Relaxed point defects in ScKTe2 (P63/mmc)

Each is one defect in a periodic cell, named by the atoms that it adds and removes. Nearby atoms may have rearranged, and its site needn't be the most stable one. Unless it was free, the lattice is the bulk crystal's, which may come from another functional.

K in place of one Te atom (K15Sc14Te27, charge +1), loosely relaxed in r2SCAN:
56
Lattice="8.5943 7.4429 0 -2.1486 11.1644 0 0 0 16.345" pbc="T T T"
Sc 0.039 7.423 0.048
Sc 2.089 11.145 0.046
Sc 4.317 7.502 0.054
Sc 4.301 14.857 0.051
K -0.012 2.504 1.533
Te 2.144 6.106 1.618
Te 6.518 6.242 1.638
Te 6.481 13.538 1.616
Te 2.074 13.667 1.645
Te -0.088 9.944 1.653
Te 4.338 9.948 1.657
K 4.316 4.941 4.103
K 2.135 8.669 4.057
K 4.31 12.428 4.106
K 6.41 16.098 4.114
K 0.005 5.189 4.255
K 6.242 8.558 4.255
K 0.202 12.29 4.257
Te -0.005 2.473 6.431
Te 2.19 6.218 6.574
Te 6.437 6.161 6.596
Te -0.003 9.869 6.567
Te 4.256 9.94 6.571
Te 2.183 13.65 6.596
Te 6.417 13.66 6.599
Sc 2.164 3.718 8.155
Sc 0.021 7.421 8.208
Sc 4.309 7.46 8.207
Sc 2.124 11.151 8.206
Sc 6.439 11.166 8.158
Sc 6.446 18.585 8.152
Sc 4.299 14.88 8.256
Te 0.026 4.922 9.778
Te 4.286 4.99 9.822
Te 2.157 8.672 9.833
Te 6.477 8.707 9.776
Te -0.037 12.402 9.777
Te 4.281 12.367 9.821
Te 6.488 16.116 9.823
K 6.56 6.273 12.182
K 6.462 13.494 12.184
K 2.024 13.699 12.18
K -0.005 2.476 12.27
K 2.091 6.202 12.301
K 4.329 9.843 12.293
K 0.055 9.969 12.287
Te 4.518 5.123 14.603
Te 4.041 12.491 14.586
Te 6.491 15.861 14.585
Te 2.158 8.678 14.764
Te 0.008 4.841 14.88
Te 6.545 8.748 14.881
Te -0.119 12.439 14.87
Sc 2.547 3.921 16.07
Sc 6.031 11.374 16.098
Sc 6.455 18.143 16.075

K in place of one Te atom (K15Sc14Te27, charge +3), loosely relaxed in r2SCAN:
56
Lattice="8.5943 7.4429 0 -2.1486 11.1644 0 0 0 16.345" pbc="T T T"
Sc 0.07 7.368 0.03
Sc 4.337 7.538 0.029
Sc 2.038 11.153 0.031
Sc 4.297 14.881 0.057
K 0.024 2.505 1.588
Te 2.183 6.105 1.625
Te 6.54 6.262 1.618
Te -0.101 9.948 1.635
Te 4.339 9.995 1.623
Te 6.449 13.518 1.612
Te 2.04 13.7 1.618
K 2.146 8.684 4.146
K 4.325 4.941 4.196
K 4.299 12.439 4.194
K 6.409 16.108 4.198
K -0.002 5.205 4.314
K 6.235 8.564 4.308
K 0.208 12.286 4.314
Te -0.004 2.483 6.411
Te 2.191 6.229 6.576
Te 6.434 6.169 6.603
Te -0.004 9.873 6.575
Te 4.249 9.954 6.575
Te 2.182 13.657 6.603
Te 6.412 13.669 6.606
Sc 2.164 3.728 8.144
Sc 6.434 11.174 8.146
Sc 6.443 18.596 8.143
Sc 0.019 7.424 8.201
Sc 4.306 7.473 8.201
Sc 2.12 11.16 8.204
Sc 4.295 14.889 8.256
Te 0.021 4.923 9.755
Te 4.281 5.002 9.807
Te 2.15 8.684 9.818
Te 6.478 8.723 9.759
Te -0.044 12.414 9.758
Te 4.28 12.374 9.807
Te 6.49 16.128 9.805
K 6.553 6.273 12.085
K 6.46 13.526 12.092
K 2.039 13.697 12.092
K 0.001 2.488 12.173
K 2.094 6.216 12.2
K 4.318 9.868 12.198
K 0.039 9.972 12.198
Te 4.539 5.14 14.578
Te 4.036 12.514 14.589
Te 6.485 15.848 14.591
Te 2.147 8.684 14.773
Te 0.01 4.828 14.893
Te 6.57 8.761 14.891
Te -0.125 12.471 14.873
Sc 2.559 3.973 16.036
Sc 6.023 11.383 16.056
Sc 6.458 18.138 16.058

K in place of one Te atom (K15Sc14Te27, charge +2, atomic moments summing to 0.7 μB), relaxed in r2SCAN:
56
Lattice="8.5943 7.4429 0 -2.1486 11.1644 0 0 0 16.345" pbc="T T T"
Sc 0.05 7.396 0.035
Sc 4.328 7.522 0.037
Sc 2.063 11.159 0.036
Sc 4.285 14.868 0.052
K 0.021 2.523 1.553
Te 2.164 6.11 1.618
Te 6.531 6.265 1.633
Te -0.099 9.951 1.643
Te 4.332 9.974 1.643
Te 6.475 13.531 1.614
Te 2.046 13.682 1.642
K 4.321 4.945 4.147
K 2.138 8.682 4.101
K 4.304 12.441 4.142
K 6.407 16.104 4.149
K 0.006 5.204 4.288
K 6.235 8.568 4.286
K 0.207 12.287 4.296
Te -0.004 2.484 6.414
Te 2.191 6.229 6.575
Te 6.433 6.169 6.6
Te -0.004 9.873 6.571
Te 4.249 9.954 6.571
Te 2.184 13.658 6.6
Te 6.414 13.67 6.601
Sc 2.165 3.729 8.143
Sc 6.435 11.175 8.144
Sc 6.444 18.595 8.14
Sc 0.019 7.427 8.2
Sc 4.305 7.473 8.199
Sc 2.122 11.159 8.201
Sc 4.296 14.89 8.252
Te 0.022 4.927 9.756
Te 4.282 5.001 9.809
Te 2.153 8.684 9.819
Te 6.478 8.72 9.759
Te -0.041 12.415 9.758
Te 4.281 12.375 9.804
Te 6.489 16.128 9.804
K 6.561 6.279 12.131
K 6.457 13.515 12.134
K 2.031 13.704 12.134
K -0.002 2.489 12.216
K 2.091 6.218 12.241
K 4.321 9.861 12.237
K 0.049 9.976 12.235
Te 4.533 5.142 14.577
Te 4.04 12.502 14.575
Te 6.491 15.861 14.578
Te 2.155 8.686 14.764
Te 0.012 4.844 14.879
Te 6.558 8.758 14.883
Te -0.121 12.453 14.858
Sc 2.563 3.949 16.045
Sc 6.027 11.382 16.078
Sc 6.454 18.14 16.065

K in place of one Sc atom (K15Sc13Te28, charge -2), loosely relaxed in r2SCAN:
56
Lattice="8.5943 7.4429 0 -2.1486 11.1644 0 0 0 16.345" pbc="T T T"
Sc 2.147 3.697 0.006
Sc 4.324 7.455 -0.001
Te 2.146 6.205 1.577
Te 4.347 9.946 1.62
Te 2.138 13.6 1.619
Te 6.409 13.678 1.619
Te 0.217 9.788 1.749
Te 0.018 2.734 1.754
Te 6.215 6.085 1.751
K 6.492 8.676 3.975
K -0.027 12.367 3.978
K 4.296 12.408 4.014
K 6.432 16.176 3.974
K 4.147 4.868 4.076
K -0.011 5.135 4.079
K 2.308 8.611 4.074
Te 0.011 2.485 6.536
Te 6.431 6.214 6.536
Te -0.006 9.91 6.539
Te 2.147 6.204 6.594
Te 4.321 9.936 6.55
Te 2.142 13.618 6.551
Te 6.422 13.663 6.551
Sc 0.001 0.001 8.167
Sc 2.158 3.698 8.174
Sc -0.024 7.447 8.174
Sc 4.313 7.464 8.174
Sc 2.135 11.146 8.162
Sc 6.472 11.162 8.162
Sc 4.29 14.909 8.161
Te 4.302 12.405 9.745
Te 0.027 4.946 9.784
Te 4.305 4.991 9.783
Te 2.126 8.673 9.784
Te 6.454 8.698 9.795
Te 0.016 12.395 9.798
Te 6.437 16.123 9.797
K 2.153 6.202 12.32
K 4.142 10 12.26
K 6.46 13.477 12.257
K 2.301 13.743 12.258
K 0.016 2.435 12.359
K 6.476 6.244 12.356
K -0.042 9.936 12.359
Te 6.231 8.826 14.586
Te 0.235 12.53 14.582
Te 6.433 15.877 14.582
Te 0.04 4.932 14.718
Te 4.311 5.012 14.719
Te 2.101 8.667 14.717
Te 4.303 12.406 14.759
K 0.003 0.004 16.338
Sc -0.021 7.456 16.342
Sc 2.125 11.159 16.337
Sc 6.47 11.155 16.341
Sc 4.304 14.915 16.332

K in place of one Sc atom (K15Sc13Te28, charge -1, atomic moments summing to 0.6 μB), relaxed in r2SCAN:
56
Lattice="8.5943 7.4429 0 -2.1486 11.1644 0 0 0 16.345" pbc="T T T"
Sc -0.02 7.461 0.002
Sc 2.13 11.155 0.002
Sc 4.29 14.905 0.004
Te 2.115 6.201 1.584
Te 4.337 9.946 1.616
Te 2.133 13.619 1.625
Te 6.412 13.672 1.626
Te 0.023 2.758 1.737
Te 6.198 6.084 1.745
Te 0.212 9.803 1.744
K 6.489 8.686 4.017
K -0.032 12.381 4.025
K 6.423 16.177 4.017
K 4.152 4.888 4.122
K -0.02 5.118 4.13
K 2.281 8.621 4.118
K 4.288 12.412 4.058
Te 0.012 2.485 6.539
Te 6.432 6.218 6.538
Te -0.009 9.911 6.54
Te 4.323 9.937 6.549
Te 2.145 6.206 6.595
Te 2.142 13.619 6.551
Te 6.417 13.665 6.553
Sc 0.001 0.001 8.168
Sc 2.159 3.699 8.175
Sc -0.024 7.446 8.174
Sc 4.312 7.466 8.175
Sc 2.135 11.145 8.162
Sc 6.473 11.163 8.162
Sc 4.288 14.911 8.162
Te 4.305 12.403 9.741
Te 0.03 4.946 9.784
Te 4.306 4.991 9.783
Te 2.125 8.673 9.786
Te 6.457 8.698 9.796
Te 0.015 12.393 9.798
Te 6.438 16.125 9.796
K 4.167 9.99 12.217
K 6.469 13.494 12.203
K 2.296 13.722 12.212
K 0.024 2.433 12.318
K 2.161 6.199 12.277
K 6.481 6.23 12.309
K -0.039 9.925 12.317
Te 6.235 8.808 14.59
Te 0.251 12.528 14.59
Te 6.426 15.854 14.597
Te 0.038 4.939 14.708
Te 4.315 4.993 14.711
Te 2.113 8.665 14.721
Te 4.334 12.412 14.751
K 0.002 0.004 16.338
Sc 2.159 3.707 16.331
Sc 4.319 7.457 16.334
Sc 6.469 11.151 16.333

Sc in place of one Te atom (K14Sc15Te27, charge +1, atomic moments summing to 1.6 μB), loosely relaxed in r2SCAN:
56
Lattice="8.5943 7.4429 0 -2.1486 11.1644 0 0 0 16.345" pbc="T T T"
Sc 0.046 7.397 0.038
Sc 4.32 7.507 0.048
Sc 4.304 14.878 0.009
Sc 2.075 11.156 0.077
Sc -0.005 2.498 0.566
Te 6.435 13.639 1.639
Te 2.181 6.215 1.673
Te 6.443 6.174 1.669
Te -0.007 9.865 1.699
Te 4.263 9.947 1.674
Te 2.17 13.67 1.667
K -0.001 4.96 4.136
K 6.457 8.687 4.13
K -0.009 12.415 4.131
K 4.299 4.952 4.16
K 2.161 8.678 4.167
K 4.307 12.415 4.152
K 6.424 16.109 4.157
Te -0.004 2.484 6.559
Te 2.151 6.202 6.57
Te 6.439 6.205 6.573
Te -0.008 9.92 6.564
Te 4.295 9.934 6.57
Te 2.15 13.641 6.574
Te 6.442 13.647 6.577
Sc 2.158 3.721 8.175
Sc 0.012 7.44 8.184
Sc 4.298 7.459 8.184
Sc 2.138 11.159 8.185
Sc 6.444 11.174 8.18
Sc 4.297 14.889 8.2
Sc 6.442 18.6 8.174
Te 0.02 4.951 9.798
Te 4.301 4.994 9.803
Te 2.152 8.685 9.814
Te 6.458 8.705 9.795
Te -0.019 12.403 9.794
Te 4.278 12.394 9.804
Te 6.476 16.115 9.805
K -0.001 2.482 12.24
K 6.566 6.264 12.182
K 6.442 13.528 12.19
K 2.029 13.714 12.181
K 2.109 6.214 12.263
K 4.326 9.883 12.264
K 0.031 9.976 12.267
Te 4.484 5.132 14.604
Te 4.043 12.478 14.604
Te 6.503 15.906 14.613
Te 2.147 8.693 14.764
Te 0.007 4.846 14.88
Te 6.554 8.75 14.905
Te -0.118 12.458 14.911
Sc 2.532 3.952 16.246
Sc 6.051 11.377 16.227
Sc 6.458 18.166 16.282

Sc in place of one Te atom (K14Sc15Te27, charge +3), loosely relaxed in r2SCAN:
56
Lattice="8.5943 7.4429 0 -2.1486 11.1644 0 0 0 16.345" pbc="T T T"
Sc 1.896 11.148 0.137
Sc 5.432 11.139 0.068
Sc -0.165 3.637 0.183
Sc 4.286 7.424 0.158
Te 6.639 13.276 1.482
Te 2.03 5.904 1.607
Te 6.464 6.096 1.726
Te -0.127 9.779 1.72
Te 2.26 13.641 1.687
Te 3.937 9.754 1.911
K 4.28 4.938 4.221
K 6.363 8.618 4.237
K 0.104 12.337 4.219
K 4.343 12.392 4.224
K 6.396 16.043 4.239
K 0.015 5.002 4.332
K 2.004 8.542 4.322
Te 0 2.443 6.52
Te 2.179 6.164 6.618
Te 6.446 6.186 6.581
Te -0.026 9.911 6.589
Te 4.287 9.923 6.571
Te 2.168 13.641 6.572
Te 6.461 13.633 6.587
Sc 2.161 3.684 8.185
Sc 0.034 7.427 8.199
Sc 4.322 7.46 8.183
Sc 2.148 11.178 8.175
Sc 6.456 11.168 8.181
Sc 4.326 14.872 8.189
Sc 6.438 18.583 8.184
Te 0.044 4.947 9.792
Te 4.351 4.967 9.757
Te 2.178 8.728 9.772
Te 6.465 8.713 9.8
Te -0.019 12.381 9.804
Te 4.292 12.399 9.798
Te 6.501 16.099 9.798
K 2.375 6.346 12.052
K 6.618 6.257 12.083
K 6.43 13.569 12.139
K 2.022 13.759 12.095
K 0.002 2.495 12.178
K 0.072 9.928 12.212
K 4.346 9.936 12.191
Te 0.367 5.161 14.377
Te 4.66 5.216 14.608
Te 3.897 12.499 14.588
Te 6.522 15.954 14.659
Te 2.255 8.752 14.804
Te -0.307 12.54 15.081
Te 6.606 8.896 15.216
Sc 2.782 3.867 16.101
Sc 0.144 7.391 16.252
Sc 4.386 14.809 16.343
Sc 6.398 18.152 16.34

Sc in place of one Te atom (K14Sc15Te27, charge -1), relaxed in r2SCAN:
56
Lattice="8.5943 7.4429 0 -2.1486 11.1644 0 0 0 16.345" pbc="T T T"
Sc 0.009 7.406 0.027
Sc 4.314 7.505 0.045
Sc 2.076 11.166 0.047
Sc 0.004 2.451 0.508
Te 2.167 6.227 1.677
Te 6.421 6.169 1.686
Te 0.017 9.858 1.727
Te 4.26 9.943 1.691
Te 2.172 13.663 1.666
Te 6.424 13.676 1.658
K 4.289 4.948 4.121
K -0.012 4.959 4.074
K 2.165 8.675 4.141
K 6.451 8.685 4.084
K 0.002 12.409 4.084
K 4.304 12.418 4.116
K 6.424 16.119 4.13
Te -0.003 2.477 6.539
Te 2.145 6.196 6.555
Te 6.435 6.204 6.564
Te -0.005 9.922 6.558
Te 4.299 9.929 6.559
Te 2.148 13.635 6.563
Te 6.446 13.642 6.569
Sc 2.159 3.721 8.173
Sc 0.013 7.443 8.182
Sc 4.294 7.453 8.184
Sc 2.146 11.158 8.184
Sc 6.444 11.172 8.18
Sc 4.298 14.888 8.196
Sc 6.442 18.598 8.174
Te 0.022 4.955 9.802
Te 4.301 4.992 9.813
Te 2.156 8.689 9.822
Te 6.455 8.706 9.803
Te -0.013 12.407 9.802
Te 4.279 12.398 9.815
Te 6.475 16.116 9.809
K 6.573 6.272 12.221
K 6.451 13.508 12.229
K 2.029 13.711 12.234
K 0.004 2.481 12.28
K 2.093 6.216 12.305
K 4.332 9.869 12.316
K 0.04 9.985 12.304
Te 4.467 5.141 14.585
Te 4.073 12.483 14.601
Te 6.506 15.927 14.567
Te 2.14 8.696 14.752
Te -0.001 4.84 14.905
Te 6.568 8.726 14.928
Te -0.117 12.461 14.924
Sc 2.529 3.966 16.257
Sc 6.045 11.389 16.265
Sc 4.315 14.912 16.324
Sc 6.476 18.143 16.322

Sc in place of one Te atom (K14Sc15Te27, charge +2, atomic moments summing to 0.5 μB), relaxed in r2SCAN:
56
Lattice="8.5943 7.4429 0 -2.1486 11.1644 0 0 0 16.345" pbc="T T T"
Sc 5.51 11.111 0.04
Sc 4.397 14.844 0.003
Sc 4.287 7.404 0.105
Sc 1.925 11.148 0.097
Sc 6.42 18.359 0.099
Sc -0.173 3.431 0.326
Te 6.613 13.309 1.506
Te 2.068 5.985 1.624
Te 6.438 6.124 1.714
Te -0.077 9.808 1.723
Te 2.257 13.632 1.684
Te 3.97 9.741 1.873
K 0.006 12.378 4.138
K 4.282 4.953 4.204
K 6.458 8.657 4.153
K 4.326 12.377 4.21
K 6.398 16.028 4.193
K 0.024 4.935 4.288
K 1.998 8.538 4.282
Te 0.009 2.453 6.566
Te 2.165 6.163 6.615
Te 6.454 6.192 6.569
Te -0.022 9.92 6.577
Te 4.303 9.906 6.56
Te 2.153 13.637 6.563
Te 6.463 13.63 6.585
Sc 2.165 3.695 8.205
Sc 0.026 7.438 8.202
Sc 4.32 7.448 8.175
Sc 2.162 11.167 8.165
Sc 6.453 11.164 8.188
Sc 4.317 14.877 8.184
Sc 6.446 18.58 8.185
Te 0.03 4.961 9.803
Te 4.354 4.972 9.777
Te 2.18 8.713 9.78
Te 6.459 8.698 9.792
Te -0.001 12.375 9.797
Te 4.295 12.406 9.797
Te 6.488 16.106 9.802
K 2.316 6.313 12.114
K 6.624 6.283 12.14
K 2.013 13.746 12.135
K -0.004 2.496 12.179
K 0.072 9.941 12.238
K 4.348 9.939 12.209
K 6.435 13.609 12.198
Te 0.302 5.073 14.496
Te 4.636 5.164 14.606
Te 3.954 12.508 14.589
Te 6.505 16.054 14.724
Te 2.217 8.727 14.777
Te -0.214 12.5 14.94
Te 6.561 8.844 15.048
Sc 2.734 3.842 16.142
Sc 0.101 7.403 16.271

Sc in place of one Te atom (K14Sc15Te27, charge +4, atomic moments summing to 0.7 μB), loosely relaxed in r2SCAN:
56
Lattice="8.5943 7.4429 0 -2.1486 11.1644 0 0 0 16.345" pbc="T T T"
Sc 5.336 11.138 0.048
Sc 6.39 18.126 0.035
Sc -0.142 3.65 0.155
Sc 4.281 7.437 0.178
Sc 1.84 11.141 0.157
Te 6.657 13.186 1.452
Te 2.024 5.844 1.601
Te 6.443 6.085 1.734
Te -0.137 9.741 1.736
Te 2.277 13.648 1.674
Te 3.913 9.762 1.924
K 4.285 4.933 4.276
K 6.374 8.625 4.28
K 0.096 12.341 4.268
K 4.338 12.394 4.279
K 6.392 16.059 4.301
K 0.012 4.996 4.385
K 2.009 8.553 4.382
Te 0.004 2.444 6.537
Te 2.184 6.16 6.627
Te 6.445 6.189 6.593
Te -0.028 9.916 6.599
Te 4.288 9.927 6.576
Te 2.169 13.64 6.581
Te 6.463 13.633 6.599
Sc 2.166 3.684 8.189
Sc 0.04 7.429 8.197
Sc 4.322 7.466 8.181
Sc 2.147 11.179 8.174
Sc 6.457 11.168 8.182
Sc 4.33 14.871 8.189
Sc 6.437 18.584 8.186
Te 4.361 4.975 9.743
Te 0.048 4.95 9.789
Te 2.179 8.733 9.76
Te 6.465 8.715 9.791
Te -0.019 12.379 9.798
Te 4.291 12.401 9.789
Te 6.509 16.094 9.788
K 2.374 6.348 11.987
K 6.626 6.251 12.013
K 2.033 13.762 12.025
K 0.002 2.49 12.122
K 4.342 9.935 12.133
K 6.433 13.564 12.096
K 0.078 9.917 12.156
Te 0.421 5.147 14.373
Te 4.691 5.26 14.582
Te 3.843 12.494 14.583
Te 6.527 15.945 14.663
Te 2.263 8.753 14.806
Te -0.357 12.579 15.14
Te 6.615 8.943 15.253
Sc 2.865 3.893 16.063
Sc 0.16 7.403 16.24
Sc 4.382 14.822 16.332

Sc in place of one K atom (K13Sc15Te28, charge +2), relaxed in r2SCAN:
56
Lattice="8.5943 7.4429 0 -2.1486 11.1644 0 0 0 16.345" pbc="T T T"
Te -0.002 2.48 1.518
Te 2.105 6.19 1.501
Te 6.437 6.251 1.53
Te 4.33 9.901 1.51
Te 0.004 9.968 1.507
Te 2.109 13.612 1.533
Te 6.493 13.624 1.535
K 0.027 4.937 4.091
K 4.282 4.958 4.091
K 2.148 8.692 4.092
K 6.442 8.708 4.09
K -0.027 12.391 4.092
K 4.301 12.395 4.084
K 6.452 16.14 4.087
Te -0.002 2.477 6.637
Te 6.439 6.249 6.623
Te 2.107 13.612 6.628
Te 6.49 13.622 6.619
Te 2.112 6.19 6.661
Te 4.323 9.907 6.658
Te -0.001 9.951 6.66
Sc 4.269 7.41 8.237
Sc -0.011 7.48 8.241
Sc 2.187 11.148 8.241
Sc 4.301 14.882 8.183
Sc 2.137 3.704 8.267
Sc 8.588 7.459 8.27
Sc 6.469 11.158 8.27
Te 4.321 4.958 9.816
Te 2.154 8.677 9.842
Te 4.292 12.415 9.813
Te 6.44 16.109 9.818
Te 0.01 4.782 10.073
Te 6.597 8.769 10.069
Te -0.148 12.486 10.067
K 6.451 6.126 12.243
K 2.238 6.228 12.241
K -0.013 9.835 12.24
K 4.232 9.981 12.241
K 2.212 13.679 12.241
K 6.385 13.678 12.24
Sc -0.002 2.482 12.329
Te 0.009 4.779 14.421
Te 6.604 8.777 14.423
Te -0.148 12.488 14.428
Te 4.318 4.959 14.685
Te 2.153 8.678 14.661
Te 4.297 12.416 14.682
Te 6.441 16.112 14.681
Sc 2.142 3.703 16.241
Sc 8.585 7.458 16.237
Sc 6.467 11.162 16.239
Sc 4.249 7.398 16.279
Sc -0.014 7.515 16.279
Sc 2.214 11.143 16.273
Sc 4.301 14.884 16.317

Sc in place of one K atom (K13Sc15Te28, charge +1, atomic moments summing to 0.7 μB), relaxed in r2SCAN:
56
Lattice="8.5943 7.4429 0 -2.1486 11.1644 0 0 0 16.345" pbc="T T T"
Te -0.001 2.484 1.542
Te 2.139 6.193 1.522
Te -0.001 9.93 1.547
Te 4.295 9.917 1.534
Te 6.444 6.225 1.577
Te 2.113 13.622 1.562
Te 6.481 13.62 1.564
K 0.031 4.939 4.084
K 4.29 4.955 4.081
K 2.151 8.681 4.085
K 6.444 8.708 4.084
K -0.029 12.395 4.087
K 4.3 12.402 4.083
K 6.443 16.12 4.085
Te -0.002 2.484 6.613
Te 2.142 6.194 6.635
Te 6.444 6.225 6.581
Te -0.003 9.92 6.618
Te 4.293 9.92 6.624
Te 2.116 13.626 6.593
Te 6.477 13.618 6.596
Sc 2.144 3.701 8.244
Sc 4.313 7.434 8.231
Sc -0.003 7.456 8.226
Sc 8.587 7.459 8.238
Sc 6.451 11.148 8.242
Sc 2.142 11.17 8.238
Sc 4.302 14.882 8.167
Te 4.323 4.956 9.805
Te 2.16 8.679 9.824
Te 4.29 12.414 9.804
Te 6.444 16.11 9.803
Te 0.003 4.816 9.993
Te 6.564 8.737 9.959
Te -0.111 12.448 9.956
K 2.222 6.211 12.248
K 6.463 6.158 12.245
K -0.009 9.863 12.245
K 4.292 9.967 12.247
K 2.136 13.666 12.246
K 6.389 13.667 12.246
Sc 0.012 2.608 12.333
Te 0.001 4.826 14.515
Te 6.569 8.74 14.537
Te -0.113 12.449 14.544
Te 4.325 4.955 14.698
Te 2.159 8.68 14.681
Te 4.29 12.416 14.695
Te 6.444 16.113 14.7
Sc 2.148 3.701 16.263
Sc 4.307 7.425 16.276
Sc -0.004 7.482 16.291
Sc 8.585 7.461 16.263
Sc 2.151 11.168 16.267
Sc 6.447 11.152 16.266
Sc 4.304 14.883 16.337

One K vacancy (K31Sc32Te64, charge -1), relaxed in r2SCAN:
127
Lattice="0 0 16.345 17.1886 0 0 8.5943 14.8858 0" pbc="T T T"
Sc 17.189 0.014 0.01
Sc 6.439 3.718 0.002
Sc 10.748 3.717 0.001
Sc 15.053 3.713 0.009
Sc 19.325 3.714 0.01
Sc 8.595 7.442 0
Sc 12.896 7.437 0.002
Sc 21.482 7.439 0.002
Sc 6.447 11.169 0.001
Sc 10.743 11.168 0.002
Te 4.307 2.482 1.634
Te 8.594 2.477 1.618
Te 12.882 2.481 1.632
Te 6.45 6.205 1.624
Te 10.739 6.202 1.624
Te 15.034 6.209 1.633
Te 19.345 6.21 1.633
Te 8.594 9.919 1.624
Te 12.895 9.923 1.619
Te 17.19 9.926 1.608
Te 21.485 9.926 1.618
Te 10.748 13.635 1.633
Te 15.043 13.644 1.608
Te 19.335 13.644 1.608
Te 23.632 13.636 1.633
Te 17.189 2.481 1.651
K 2.158 1.234 4.087
K 6.448 1.228 4.087
K 10.738 1.229 4.087
K 15.031 1.235 4.087
K 4.298 4.962 4.088
K 8.593 4.954 4.087
K 12.89 4.961 4.087
K 17.189 4.972 4.087
K 6.439 8.687 4.087
K 10.749 8.685 4.087
K 15.049 8.69 4.087
K 19.33 8.692 4.087
K 8.595 12.402 4.088
K 12.903 12.404 4.087
K 17.188 12.404 4.087
K 21.475 12.408 4.087
Te 4.307 2.481 6.541
Te 12.882 2.481 6.541
Te 17.189 2.48 6.523
Te 15.034 6.209 6.541
Te 19.343 6.21 6.541
Te 10.748 13.635 6.542
Te 23.632 13.636 6.541
Te 8.593 2.478 6.555
Te 6.449 6.205 6.551
Te 10.739 6.202 6.551
Te 8.595 9.919 6.551
Te 12.894 9.923 6.556
Te 17.189 9.926 6.566
Te 21.484 9.926 6.556
Te 15.042 13.643 6.566
Te 19.335 13.643 6.565
Sc 4.269 0.015 8.179
Sc 8.594 0.003 8.184
Sc 12.919 0.015 8.178
Sc 17.189 0.013 8.165
Sc 6.439 3.718 8.173
Sc 10.748 3.717 8.172
Sc 15.052 3.713 8.164
Sc 19.324 3.713 8.164
Sc 8.594 7.442 8.174
Sc 12.896 7.437 8.173
Sc 17.188 7.409 8.178
Sc 21.481 7.439 8.172
Sc 10.743 11.168 8.173
Sc 15.036 11.161 8.185
Sc 19.341 11.162 8.185
Sc 23.636 11.169 8.173
Te 6.432 1.247 9.802
Te 10.755 1.246 9.802
Te 2.122 1.254 9.759
Te 15.066 1.254 9.759
Te 17.188 4.93 9.759
Te 4.295 4.961 9.784
Te 8.592 4.961 9.79
Te 12.89 4.959 9.784
Te 6.447 8.681 9.792
Te 10.741 8.679 9.792
Te 15.039 8.666 9.802
Te 19.337 8.667 9.802
Te 8.595 12.402 9.785
Te 12.878 12.409 9.803
Te 17.188 12.403 9.804
Te 21.499 12.411 9.802
K 4.167 2.489 12.259
K 8.594 2.482 12.259
K 13.02 2.484 12.259
K 15.097 6.083 12.26
K 19.278 6.087 12.259
K 6.432 6.193 12.259
K 10.756 6.192 12.26
K 8.596 9.937 12.26
K 12.889 9.92 12.26
K 17.187 9.905 12.26
K 21.488 9.92 12.259
K 15.025 13.653 12.26
K 19.352 13.652 12.259
K 10.674 13.752 12.26
K 23.707 13.751 12.259
Te 6.432 1.247 14.717
Te 10.755 1.247 14.717
Te 4.296 4.961 14.735
Te 8.593 4.961 14.728
Te 12.89 4.96 14.734
Te 6.447 8.681 14.727
Te 10.742 8.68 14.727
Te 15.039 8.665 14.719
Te 19.337 8.667 14.717
Te 8.595 12.403 14.735
Te 12.878 12.409 14.718
Te 17.188 12.403 14.715
Te 21.499 12.41 14.717
Te 2.122 1.254 14.76
Te 15.067 1.254 14.759
Te 17.189 4.931 14.76
Sc 4.269 0.015 16.341
Sc 8.594 0.003 16.334
Sc 12.92 0.015 16.34
Sc 17.189 7.409 16.341
Sc 15.036 11.161 16.334
Sc 19.341 11.162 16.334
